Relaxed structures from a DFT study of the gas-phase protolysis CoCp(CO)2 + CH3OH → Co(CH3O)(CO)2 + CpH

They can include metastable forms and fragments. Learned potentials proposed many of the starting structures.

A free molecule (3 C, 1 Co, 3 H and 3 O atoms, triplet), relaxed in ωB97X-D3(BJ):
10
pbc="F F F"
Co 0.818 -0.277 0.161
C -1.808 0.869 -0.612
H -2.397 0.118 -1.176
H -2.165 0.845 0.438
H -2.069 1.864 -1.022
O -0.439 0.634 -0.727
C 1.36 -2.058 -0.127
O 1.654 -3.135 -0.337
C 2.132 0.359 1.347
O 2.915 0.782 2.054

A free molecule (3 C, 1 Co, 3 H and 3 O atoms, singlet), relaxed in ωB97X-D3(BJ):
10
pbc="F F F"
Co 0.446 -0.274 0.757
C -1.347 1.134 -1.117
H -0.509 1.549 -1.709
H -1.866 0.382 -1.741
H -2.063 1.955 -0.924
O -0.932 0.572 0.093
C 0.832 -1.934 0.148
O 1.049 -2.97 -0.266
C 1.776 -0.225 1.995
O 2.613 -0.187 2.766

The products' complex (8 C, 1 Co, 9 H and 3 O atoms, singlet), relaxed in ωB97X-D3(BJ):
21
pbc="F F F"
Co 0.387 0.138 0.12
C -0.391 -0.291 1.996
H 0.163 -0.628 2.874
C -1.552 -1.06 1.372
H -2.473 -1.026 1.988
C -1.643 -0.202 0.116
H -2.201 -0.47 -0.782
C -1.327 1.136 0.46
H -1.51 2.022 -0.147
C -0.542 1.082 1.653
H -0.084 1.936 2.153
C 1.996 0.995 0.334
O 2.981 1.558 0.356
C 0.826 -1.588 -0.243
O 1.098 -2.674 -0.443
C 1.133 0.216 -2.608
H 1.155 0.816 -3.538
H 2.189 -0.055 -2.379
H 0.606 -0.735 -2.849
O 0.513 0.947 -1.6
H -1.323 -2.116 1.167
